Relaxed structures from a DFT study of Sb on N's site at the inversion domain boundary of the type IDB* on (10-10) in InN (P63mc)

They can include metastable forms and reference structures, such as a clean host or a free molecule. Learned potentials proposed many of the starting structures, and made any amorphous part.

A guest at one site (In144N143Sb), relaxed in r2SCAN:
288
Lattice="10.6427 0 0 0 11.4441 0 0 0 36.9844" pbc="T T T"
N 0.006 3.524 0.944
N 3.541 3.524 0.944
N 7.095 3.529 0.934
In 0.002 5.693 0.939
In 3.546 5.693 0.939
In 7.095 5.694 0.927
N 3.549 9.246 0.926
N 7.095 9.246 0.906
N 10.641 9.246 0.926
In 0.006 11.416 0.919
In 3.541 11.416 0.919
In 7.095 11.415 0.867
N 5.337 0.675 1.884
N 8.853 0.675 1.884
In 5.33 8.544 1.928
In 8.86 8.544 1.928
In 1.773 8.553 1.941
N 1.774 0.653 1.952
In 1.773 2.82 1.971
In 5.321 2.841 1.958
In 8.869 2.841 1.958
N 1.774 6.382 1.963
N 5.325 6.376 1.958
N 8.865 6.376 1.958
In 5.367 11.413 3.904
In 8.822 11.413 3.903
N 1.773 3.49 4.027
N 5.322 3.512 4.015
N 8.867 3.512 4.015
In 1.773 5.658 4.004
In 5.335 5.678 4.007
In 8.854 5.678 4.007
N 1.773 9.245 3.989
N 5.336 9.244 3.969
N 8.852 9.245 3.969
In 1.773 11.415 4.008
N 3.61 0.674 4.916
N 10.579 0.674 4.915
In 3.558 8.501 4.949
In 10.63 8.501 4.948
N 7.095 0.651 5.013
In 7.094 2.823 5.037
N 10.64 6.35 5.005
N 3.549 6.35 5.006
N 7.095 6.385 5.048
In 7.094 8.553 5.018
In 3.55 2.843 5.069
In 10.639 2.843 5.069
In 3.902 11.276 6.858
In 10.285 11.275 6.856
N 3.625 9.128 6.997
N 10.563 9.127 6.997
N 7.094 3.535 7.083
N 3.555 3.626 7.098
N 10.634 3.626 7.098
In 7.095 5.691 7.108
In 3.562 5.789 7.098
In 10.628 5.789 7.098
N 7.095 9.274 7.064
In 7.094 11.441 7.093
N 5.386 0.7 8.111
N 8.802 0.7 8.111
In 5.308 2.902 8.101
In 8.881 2.902 8.101
N 1.773 6.429 8.106
N 5.345 6.367 8.137
N 8.844 6.367 8.138
In 5.356 8.556 8.098
In 8.833 8.556 8.098
In 1.773 8.68 8.072
In 1.773 3.105 8.192
Sb 1.771 0.367 8.253
In 5.302 0.685 10.282
In 8.892 0.685 10.281
N 5.313 2.892 10.268
N 8.881 2.892 10.268
In 1.775 6.419 10.277
In 5.332 6.423 10.298
In 8.861 6.423 10.298
N 1.775 8.605 10.262
N 5.319 8.638 10.261
N 8.875 8.638 10.261
N 1.776 3.052 10.392
In 1.776 0.893 10.816
N 7.097 0.036 11.286
In 3.604 3.636 11.329
In 7.097 3.559 11.258
In 10.59 3.636 11.328
N 7.097 5.729 11.298
N 3.559 5.786 11.305
N 10.634 5.786 11.305
In 0.016 9.319 11.261
In 3.535 9.318 11.261
In 7.097 9.315 11.258
N 3.622 0.037 11.458
N 10.572 0.037 11.458
In 7.097 0.728 13.342
N 7.097 2.899 13.33
In 7.097 6.452 13.339
N 0.002 8.637 13.332
N 3.55 8.637 13.332
N 7.097 8.62 13.317
N 3.562 2.907 13.372
N 10.633 2.907 13.372
In 0.002 6.475 13.354
In 3.549 6.475 13.354
In 3.609 0.74 13.483
In 10.586 0.74 13.483
N 1.776 0.049 14.402
N 5.377 0.023 14.433
N 8.818 0.023 14.433
In 1.776 3.599 14.372
In 5.341 3.598 14.379
In 8.854 3.598 14.379
N 1.776 5.767 14.363
N 5.325 5.766 14.365
N 8.869 5.766 14.365
In 1.776 9.32 14.357
In 5.331 9.302 14.358
In 8.863 9.302 14.358
N 1.776 2.899 16.419
N 5.33 2.897 16.424
N 8.865 2.897 16.424
In 5.325 6.448 16.415
In 8.87 6.448 16.415
In 1.776 6.451 16.412
N 1.776 8.62 16.407
N 5.326 8.614 16.41
N 8.869 8.614 16.41
In 1.776 0.73 16.45
In 5.344 0.727 16.462
In 8.851 0.727 16.462
N 3.555 0.03 17.45
N 10.64 0.03 17.45
In 0.002 3.586 17.437
In 3.551 3.586 17.437
N 0.003 5.754 17.431
N 3.549 5.754 17.431
N 7.097 5.755 17.436
In 0.001 9.305 17.429
In 3.552 9.305 17.429
In 7.098 9.299 17.438
N 7.097 0.021 17.485
In 7.098 3.589 17.451
In 0.002 0.717 19.495
In 3.551 0.717 19.495
In 7.098 0.717 19.516
N 0.002 2.886 19.481
N 3.551 2.886 19.481
N 7.098 2.886 19.492
In 0.003 6.439 19.478
In 3.55 6.439 19.478
In 7.098 6.438 19.485
N 0.002 8.608 19.475
N 3.551 8.608 19.475
N 7.098 8.605 19.483
N 1.776 0.021 20.505
N 5.319 0.019 20.515
N 8.876 0.019 20.515
In 1.777 3.576 20.499
In 5.322 3.577 20.504
In 8.874 3.577 20.504
N 1.776 5.744 20.496
N 5.322 5.745 20.498
N 8.873 5.745 20.498
In 1.777 9.296 20.495
In 5.323 9.296 20.499
In 8.873 9.296 20.499
N 1.777 2.875 22.543
N 5.323 2.875 22.547
N 8.872 2.875 22.547
In 1.776 6.428 22.545
In 5.323 6.428 22.547
In 8.872 6.428 22.547
N 1.777 8.597 22.54
N 5.324 8.597 22.543
N 8.872 8.597 22.543
In 1.776 0.706 22.552
In 5.322 0.706 22.559
In 8.874 0.706 22.559
N 0.005 0.011 23.567
N 3.548 0.011 23.567
N 7.098 0.012 23.566
In 0.004 3.57 23.557
In 3.549 3.57 23.557
In 7.098 3.57 23.557
N 0.004 5.735 23.561
N 3.549 5.735 23.561
N 7.098 5.735 23.561
In 0.004 9.29 23.553
In 3.55 9.29 23.553
In 7.098 9.291 23.554
In 0.003 0.694 25.619
In 3.55 0.694 25.619
In 7.098 0.694 25.62
N 0.003 2.857 25.6
N 3.55 2.857 25.6
N 7.098 2.857 25.601
In 0.003 6.416 25.616
In 3.55 6.416 25.616
In 7.098 6.416 25.616
N 0.003 8.578 25.597
N 3.55 8.578 25.597
N 7.098 8.578 25.598
N 1.776 0.013 26.599
N 5.324 0.014 26.6
N 8.872 0.014 26.6
In 1.776 3.531 26.595
In 5.324 3.531 26.595
In 8.871 3.531 26.595
N 1.776 5.737 26.6
N 5.324 5.737 26.601
N 8.872 5.737 26.601
In 1.776 9.252 26.591
In 5.324 9.252 26.592
In 8.872 9.252 26.592
N 1.775 9.264 28.749
N 5.322 9.264 28.75
N 8.87 9.264 28.75
In 1.775 0.026 28.755
In 5.323 0.026 28.757
In 8.87 0.026 28.757
N 1.775 3.544 28.753
N 5.323 3.543 28.753
N 8.87 3.543 28.753
In 1.775 5.749 28.758
In 5.323 5.749 28.759
In 8.87 5.749 28.759
N 0.002 0.701 29.748
N 3.548 0.701 29.748
N 7.097 0.701 29.749
In 0.002 2.864 29.736
In 3.548 2.864 29.736
In 7.096 2.864 29.737
In 0.002 8.584 29.732
In 3.548 8.584 29.732
In 7.096 8.585 29.733
N 0.002 6.422 29.754
N 3.549 6.422 29.754
N 7.097 6.422 29.754
N 0.002 3.545 31.792
N 3.547 3.545 31.792
N 7.096 3.544 31.793
In 0.002 5.709 31.798
In 3.547 5.709 31.798
In 7.096 5.709 31.798
N 0.002 9.266 31.786
N 3.547 9.266 31.786
N 7.096 9.267 31.787
In 0.003 11.432 31.789
In 3.546 11.432 31.789
In 7.096 11.433 31.793
N 1.775 0.683 32.802
N 5.319 0.684 32.795
N 8.873 0.684 32.795
In 1.774 2.852 32.808
In 5.321 2.852 32.806
In 8.871 2.852 32.806
N 1.775 6.403 32.812
N 5.321 6.403 32.809
N 8.871 6.403 32.809
In 1.774 8.572 32.802
In 5.32 8.572 32.797
In 8.871 8.572 32.797
N 1.774 9.256 34.849
N 5.318 9.257 34.844
N 8.873 9.257 34.844
In 1.774 11.425 34.844
In 5.314 11.426 34.836
In 8.877 11.426 34.836
N 1.774 3.535 34.858
N 5.318 3.535 34.856
N 8.873 3.535 34.856
In 1.774 5.703 34.857
In 5.319 5.702 34.853
In 8.873 5.702 34.853
N 7.096 0.678 35.825
In 7.095 8.558 35.848
N 0.003 0.672 35.862
N 3.545 0.672 35.862
In 0.002 2.841 35.878
In 3.546 2.841 35.878
In 7.095 2.845 35.869
N 0 6.392 35.878
N 3.548 6.392 35.878
N 7.096 6.39 35.867
In 0 8.56 35.864
In 3.547 8.56 35.864

A guest at one site (In144N143Sb), relaxed in r2SCAN:
288
Lattice="10.6427 0 0 0 11.4441 0 0 0 36.9844" pbc="T T T"
In 0 0.016 0.936
In 3.558 0.012 0.925
In 7.085 0.012 0.924
N 0 3.57 0.905
N 3.587 3.579 0.887
N 7.056 3.579 0.887
In 0 5.742 0.934
In 3.558 5.746 0.935
In 7.086 5.746 0.935
N 0 9.291 0.944
N 3.556 9.289 0.932
N 7.088 9.289 0.932
N 1.783 0.718 1.938
N 8.86 0.717 1.938
In 1.813 2.887 1.863
In 8.83 2.887 1.863
In 1.782 8.591 1.949
In 8.861 8.591 1.949
N 5.322 0.707 1.967
In 5.322 2.88 1.963
N 1.779 6.426 1.951
N 5.322 6.434 1.976
N 8.865 6.426 1.951
In 5.322 8.603 1.972
N 1.823 3.579 3.894
N 8.82 3.579 3.894
In 1.829 0.014 3.98
In 5.321 0.025 4.018
In 8.814 0.014 3.98
N 5.321 3.567 4.013
In 5.321 5.734 4.026
In 1.754 5.756 4.014
In 8.889 5.756 4.014
N 1.826 9.308 3.985
N 5.321 9.293 4.022
N 8.817 9.309 3.985
In 0 2.734 4.665
N 0 6.608 4.943
N 0 0.593 4.979
In 3.536 2.903 5.039
In 7.107 2.903 5.039
N 3.539 6.408 5.05
N 7.104 6.408 5.05
In 3.555 8.577 5.045
In 7.088 8.577 5.045
In 0 8.764 4.971
N 3.555 0.735 5.051
N 7.088 0.735 5.051
In 3.601 0.012 7.089
In 7.041 0.012 7.089
In 0 0.088 7.11
N 3.605 3.588 7.1
N 7.038 3.588 7.1
Sb 0 3.719 7.113
In 3.517 5.757 7.123
In 7.125 5.757 7.123
In 0 6.359 7.087
N 0 9.322 7.096
N 3.597 9.315 7.076
N 7.045 9.315 7.076
N 5.321 0.733 8.139
In 5.321 2.938 8.142
N 5.321 6.385 8.111
N 1.849 6.643 8.113
N 8.794 6.643 8.113
In 5.321 8.583 8.113
N 1.826 0.52 8.196
N 8.816 0.519 8.196
In 1.826 8.83 8.171
In 8.816 8.83 8.171
In 2.081 2.714 8.309
In 8.561 2.714 8.309
In 5.321 0.675 10.301
N 5.321 2.885 10.309
In 1.775 6.441 10.253
In 5.321 6.354 10.273
In 8.866 6.442 10.253
N 5.321 8.559 10.279
N 1.778 8.657 10.327
N 8.863 8.657 10.328
In 1.782 0.543 10.376
In 8.859 0.543 10.376
N 1.833 2.744 10.429
N 8.808 2.744 10.428
In -0.001 3.515 11.241
N -0.001 5.698 11.238
N 3.529 5.711 11.28
N 7.112 5.712 11.28
In -0.001 9.244 11.346
In 3.582 9.246 11.316
In 7.059 9.246 11.316
N 3.592 11.402 11.34
N 7.049 11.402 11.34
In 3.566 3.545 11.358
In 7.075 3.545 11.358
N -0.001 11.395 11.366
N -0.001 2.87 13.33
In -0.001 6.37 13.319
In 3.545 6.4 13.342
In 7.096 6.4 13.342
In -0.001 0.705 13.384
In 3.558 0.681 13.377
In 7.083 0.681 13.377
N 3.563 2.846 13.397
N 7.078 2.846 13.396
N -0.001 8.536 13.377
N 3.552 8.563 13.365
N 7.089 8.563 13.365
In 1.768 3.536 14.37
In 5.32 3.544 14.415
In 8.873 3.536 14.37
N 1.772 5.704 14.354
N 5.32 5.712 14.361
N 8.869 5.704 14.354
In 1.773 9.255 14.372
In 5.32 9.256 14.387
In 8.868 9.255 14.372
N 1.775 11.428 14.376
N 5.32 11.423 14.398
N 8.866 11.428 14.376
In 1.774 0.677 16.423
In 5.32 0.679 16.437
In 8.866 0.678 16.423
N 1.77 2.846 16.418
N 8.871 2.846 16.418
In 1.77 6.401 16.402
In 5.32 6.402 16.413
In 8.87 6.401 16.402
N 1.774 8.569 16.419
N 5.32 8.568 16.43
N 8.867 8.569 16.419
N 5.32 2.846 16.451
In 3.539 3.542 17.444
In 7.102 3.542 17.444
In 10.642 3.541 17.436
N 3.543 5.711 17.427
N 7.098 5.711 17.427
N 10.642 5.71 17.426
In 3.544 9.261 17.44
In 7.096 9.261 17.44
In 10.642 9.261 17.434
N 3.544 11.429 17.445
N 7.097 11.429 17.445
N 10.642 11.43 17.437
In -0.001 0.681 19.481
In 3.545 0.682 19.487
In 7.096 0.682 19.487
N -0.001 2.85 19.481
N 3.544 2.85 19.487
N 7.097 2.85 19.487
In -0.001 6.404 19.472
In 3.545 6.403 19.474
In 7.095 6.403 19.474
N -0.001 8.572 19.48
N 3.546 8.571 19.484
N 7.095 8.571 19.484
In 1.77 3.545 20.5
In 5.32 3.545 20.497
In 8.87 3.545 20.5
N 1.772 5.713 20.494
N 5.32 5.713 20.492
N 8.869 5.713 20.493
In 1.771 9.266 20.498
In 5.32 9.266 20.498
In 8.869 9.266 20.498
N 1.771 11.434 20.501
N 5.32 11.434 20.501
N 8.87 11.434 20.501
In 1.772 0.684 22.546
In 5.32 0.684 22.546
In 8.869 0.684 22.546
N 1.772 2.853 22.544
N 5.32 2.853 22.543
N 8.869 2.853 22.544
In 1.773 6.406 22.54
In 5.32 6.406 22.539
In 8.868 6.406 22.54
N 1.773 8.575 22.544
N 5.32 8.575 22.544
N 8.868 8.575 22.544
In -0.001 3.552 23.553
In 3.547 3.552 23.552
In 7.094 3.552 23.552
N -0.001 5.717 23.557
N 3.547 5.717 23.556
N 7.094 5.717 23.556
In -0.001 9.273 23.553
In 3.547 9.273 23.553
In 7.094 9.273 23.553
N -0.001 11.438 23.561
N 3.546 11.439 23.56
N 7.095 11.439 23.56
In -0.001 0.685 25.613
In 3.547 0.685 25.613
In 7.095 0.685 25.613
N -0.001 2.847 25.598
N 3.547 2.848 25.597
N 7.095 2.848 25.597
In -0.001 6.408 25.609
In 3.547 6.408 25.609
In 7.095 6.408 25.609
N -0.001 8.57 25.599
N 3.547 8.57 25.599
N 7.095 8.57 25.599
N 1.773 0.008 26.597
N 5.321 0.009 26.596
N 8.868 0.008 26.597
In 1.773 3.527 26.589
In 5.321 3.527 26.589
In 8.869 3.527 26.589
N 1.773 5.732 26.594
N 5.321 5.732 26.593
N 8.868 5.732 26.594
In 1.773 9.247 26.593
In 5.321 9.247 26.593
In 8.868 9.247 26.593
N 1.772 3.548 28.746
N 5.321 3.548 28.746
N 8.871 3.548 28.746
In 1.773 0.03 28.754
In 5.321 0.03 28.754
In 8.87 0.03 28.754
In 1.773 5.754 28.752
In 5.321 5.754 28.752
In 8.87 5.754 28.752
N 1.773 9.269 28.751
N 5.321 9.269 28.751
N 8.87 9.269 28.751
N 0 0.709 29.749
N 3.547 0.709 29.746
N 7.096 0.709 29.746
In 0 2.872 29.731
In 3.546 2.871 29.726
In 7.097 2.871 29.726
N 0 6.431 29.748
N 3.547 6.431 29.745
N 7.096 6.431 29.745
In 0 8.593 29.738
In 3.547 8.593 29.735
In 7.096 8.593 29.735
In 0 0.005 31.796
In 3.546 0.004 31.792
In 7.097 0.004 31.792
N 0 3.563 31.783
N 3.544 3.564 31.775
N 7.099 3.564 31.775
In 0 5.728 31.796
In 3.547 5.729 31.792
In 7.097 5.729 31.792
N 0 9.284 31.791
N 3.546 9.284 31.788
N 7.097 9.284 31.788
N 1.774 0.704 32.806
N 5.322 0.703 32.797
N 8.869 0.704 32.806
In 1.775 2.874 32.795
In 5.322 2.872 32.779
In 8.868 2.873 32.795
N 1.774 6.426 32.807
N 5.322 6.427 32.799
N 8.869 6.426 32.807
In 1.774 8.595 32.808
In 5.322 8.595 32.8
In 8.869 8.595 32.808
In 5.322 0.009 34.842
N 1.778 3.567 34.84
N 5.322 3.572 34.815
N 8.866 3.567 34.84
In 5.322 5.738 34.846
N 5.322 9.287 34.846
In 1.774 0.012 34.853
In 8.869 0.012 34.853
In 1.776 5.736 34.855
In 8.868 5.736 34.855
N 1.774 9.288 34.856
N 8.869 9.288 34.856
In 0 2.874 35.847
In 3.562 2.876 35.839
In 7.081 2.876 35.839
N 0 0.704 35.871
N 3.552 0.706 35.864
N 7.091 0.706 35.864
N 0 6.431 35.87
N 3.551 6.43 35.87
N 7.092 6.43 35.87
In 0 8.599 35.877
In 3.551 8.598 35.87
In 7.092 8.598 35.87

A guest at one site (In144N143Sb), relaxed in r2SCAN:
288
Lattice="10.6427 0 0 0 11.4441 0 0 0 36.9844" pbc="T T T"
In 3.592 0 0.841
In 7.052 0 0.841
In 0.001 0.019 0.939
N 3.552 3.543 0.932
N 7.092 3.543 0.932
In 0.001 5.694 0.932
In 3.56 5.708 0.93
In 7.084 5.708 0.93
N 0.001 9.293 0.924
N 3.565 9.275 0.913
N 7.079 9.275 0.913
N 0.001 3.524 0.954
N 1.84 0.695 1.86
N 5.322 0.684 1.939
N 8.804 0.695 1.86
N 1.777 6.414 1.918
N 8.867 6.414 1.918
In 1.78 8.563 1.896
In 8.864 8.563 1.896
In 1.784 2.871 1.991
In 5.322 2.858 1.966
In 8.86 2.871 1.991
N 5.322 6.405 1.977
In 5.322 8.575 1.96
In 2.066 11.291 3.822
In 8.577 11.291 3.822
In 5.322 0.01 4
N 5.322 3.531 4.022
N 1.839 3.714 3.982
N 8.804 3.714 3.982
In 5.322 5.693 4.025
In 1.82 5.871 4
In 8.823 5.87 4
N 1.83 9.144 3.978
N 8.813 9.144 3.978
N 5.322 9.282 4.004
In 3.525 2.865 5.034
In 7.119 2.865 5.034
N 3.61 0.697 5.055
N 7.033 0.697 5.055
Sb 0 0.756 5.145
In 0 3.394 5.056
N 0 6.432 5.073
N 3.588 6.408 5.091
N 7.055 6.408 5.091
In 3.593 8.555 5.072
In 7.05 8.555 5.072
In 0 8.652 5.058
In 3.535 0.018 7.118
In 7.107 0.018 7.118
N 3.534 3.523 7.105
N 7.109 3.523 7.105
In 3.558 5.689 7.135
In 7.084 5.689 7.135
N 3.555 9.297 7.102
N 7.087 9.297 7.102
N 0 3.706 7.204
In 0 5.858 7.199
N 0 9.141 7.195
In 0 11.264 7.608
N 5.321 0.66 8.125
In 1.751 2.877 8.13
In 5.321 2.861 8.102
In 8.891 2.877 8.13
N 5.321 6.401 8.127
In 1.836 8.573 8.148
In 5.321 8.616 8.118
In 8.807 8.573 8.148
N 1.824 6.393 8.163
N 8.819 6.393 8.163
N 1.838 0.661 8.271
N 8.804 0.661 8.271
In 5.32 0.666 10.288
N 1.775 2.914 10.303
N 5.32 2.876 10.27
N 8.866 2.914 10.303
In 1.782 6.388 10.321
In 5.32 6.4 10.288
In 8.859 6.388 10.321
N 1.781 8.6 10.307
N 5.32 8.607 10.279
N 8.86 8.6 10.307
In 1.815 0.719 10.408
In 8.826 0.719 10.407
N -0.001 0.009 11.317
In -0.001 3.574 11.294
In 3.563 3.565 11.282
In 7.078 3.565 11.282
N -0.001 5.735 11.309
N 3.561 5.726 11.31
N 7.08 5.726 11.31
In -0.001 9.285 11.28
In 3.554 9.279 11.293
In 7.087 9.279 11.293
N 3.583 11.439 11.35
N 7.059 11.439 11.35
N 3.551 2.875 13.341
N 7.09 2.875 13.341
N 10.642 2.872 13.345
N 3.551 8.592 13.347
N 7.09 8.592 13.347
N 10.642 8.602 13.339
In 3.563 0.709 13.383
In 7.078 0.709 13.383
In 10.642 0.705 13.37
In 3.551 6.428 13.356
In 7.089 6.428 13.356
In 10.642 6.436 13.355
N 1.777 0.01 14.372
N 5.32 0.004 14.401
N 8.864 0.01 14.372
In 1.774 3.563 14.358
In 5.32 3.565 14.367
In 8.866 3.563 14.358
N 1.773 5.733 14.362
N 5.32 5.732 14.372
N 8.867 5.732 14.362
In 1.774 9.285 14.359
In 5.32 9.281 14.371
In 8.866 9.285 14.359
In 1.773 0.702 16.418
In 5.32 0.703 16.436
In 8.867 0.702 16.418
N 1.773 2.871 16.406
N 5.32 2.871 16.414
N 8.867 2.871 16.406
In 1.773 6.423 16.409
In 5.32 6.423 16.417
In 8.867 6.423 16.409
N 1.773 8.592 16.406
N 5.32 8.59 16.416
N 8.868 8.592 16.406
N 3.542 0.006 17.438
N 7.098 0.006 17.438
N 10.641 0.007 17.43
In 3.545 3.562 17.429
In 7.095 3.562 17.429
In 10.641 3.561 17.424
N 3.544 5.73 17.429
N 7.096 5.73 17.429
N 10.641 5.73 17.425
In 3.544 9.282 17.429
In 7.096 9.282 17.429
In 10.641 9.282 17.425
In -0.001 0.698 19.475
In 3.545 0.698 19.481
In 7.096 0.698 19.481
N 3.546 2.867 19.474
N 7.095 2.867 19.474
N 10.642 2.867 19.47
In -0.001 6.42 19.471
In 3.546 6.42 19.475
In 7.095 6.42 19.475
N 3.546 8.588 19.474
N 7.095 8.588 19.474
N 10.642 8.588 19.47
N 1.771 0.004 20.493
N 5.32 0.004 20.493
N 8.87 0.004 20.493
In 1.772 3.559 20.49
In 5.32 3.559 20.49
In 8.869 3.559 20.49
N 1.772 5.727 20.49
N 5.32 5.727 20.49
N 8.869 5.727 20.49
In 1.772 9.28 20.489
In 5.32 9.28 20.489
In 8.869 9.28 20.489
In 1.773 0.694 22.539
In 5.321 0.694 22.539
In 8.869 0.694 22.538
N 1.773 2.863 22.535
N 5.321 2.863 22.535
N 8.868 2.863 22.535
In 1.773 6.415 22.537
In 5.321 6.416 22.537
In 8.868 6.415 22.537
N 1.773 8.584 22.534
N 5.321 8.585 22.534
N 8.868 8.584 22.534
In -0.001 3.559 23.545
In 3.547 3.559 23.546
In 7.095 3.559 23.546
In -0.001 9.281 23.544
In 3.547 9.281 23.544
In 7.095 9.281 23.544
N -0.001 0.002 23.551
N 3.547 0.002 23.552
N 7.095 0.002 23.552
N -0.001 5.724 23.552
N 3.547 5.724 23.552
N 7.095 5.724 23.552
In 0 0.689 25.603
In 3.547 0.689 25.604
In 7.095 0.689 25.604
N 0 2.852 25.591
N 3.547 2.852 25.592
N 7.095 2.852 25.591
In 0 6.41 25.605
In 3.548 6.41 25.606
In 7.095 6.41 25.606
N 0 8.572 25.589
N 3.548 8.573 25.589
N 7.095 8.573 25.589
N 1.773 0.009 26.584
N 5.321 0.01 26.587
N 8.869 0.009 26.584
In 1.773 3.528 26.586
In 5.321 3.527 26.587
In 8.869 3.528 26.586
N 1.773 5.733 26.591
N 5.321 5.733 26.591
N 8.869 5.733 26.591
In 1.773 9.248 26.582
In 5.321 9.249 26.583
In 8.869 9.248 26.582
In 1.772 0.029 28.74
In 5.322 0.03 28.744
In 8.872 0.029 28.74
N 1.773 3.546 28.744
N 5.322 3.546 28.745
N 8.871 3.546 28.744
In 1.773 5.751 28.749
In 5.322 5.751 28.75
In 8.871 5.751 28.749
N 1.773 9.267 28.74
N 5.322 9.268 28.742
N 8.871 9.267 28.74
N 0 0.706 29.736
N 3.545 0.706 29.73
N 7.099 0.706 29.73
In 0 2.869 29.731
In 3.546 2.869 29.728
In 7.097 2.869 29.728
N 0 6.426 29.746
N 3.547 6.426 29.743
N 7.097 6.427 29.743
In 0.001 8.589 29.727
In 3.547 8.589 29.723
In 7.097 8.589 29.723
N 0.001 3.554 31.785
N 3.544 3.554 31.783
N 7.1 3.554 31.783
In 0.001 5.719 31.793
In 3.545 5.719 31.788
In 7.099 5.719 31.788
N 0.001 9.275 31.781
N 3.545 9.276 31.776
N 7.099 9.276 31.776
In 0.001 11.441 31.78
In 3.541 11.442 31.773
In 7.104 11.442 31.773
N 1.772 0.694 32.792
N 5.322 0.699 32.756
N 8.872 0.694 32.792
In 1.773 2.864 32.804
In 5.322 2.866 32.793
In 8.871 2.864 32.804
N 1.774 6.415 32.806
N 5.322 6.414 32.795
N 8.87 6.415 32.806
In 1.774 8.584 32.797
In 5.322 8.581 32.782
In 8.87 8.584 32.797
N 5.322 3.555 34.84
In 5.322 5.719 34.84
N 1.776 9.272 34.846
N 5.322 9.271 34.828
N 8.869 9.272 34.846
In 1.768 11.442 34.836
In 5.322 11.439 34.786
In 8.876 11.442 34.836
N 1.77 3.552 34.854
N 8.875 3.552 34.854
In 1.773 5.72 34.853
In 8.871 5.72 34.853
N 3.564 0.7 35.802
N 7.081 0.7 35.802
N 0.001 0.687 35.864
In 0.001 2.855 35.881
In 3.55 2.867 35.865
In 7.094 2.867 35.865
N 0.001 6.412 35.876
N 3.553 6.407 35.868
N 7.092 6.407 35.868
In 0.001 8.583 35.863
In 3.555 8.574 35.852
In 7.089 8.574 35.852
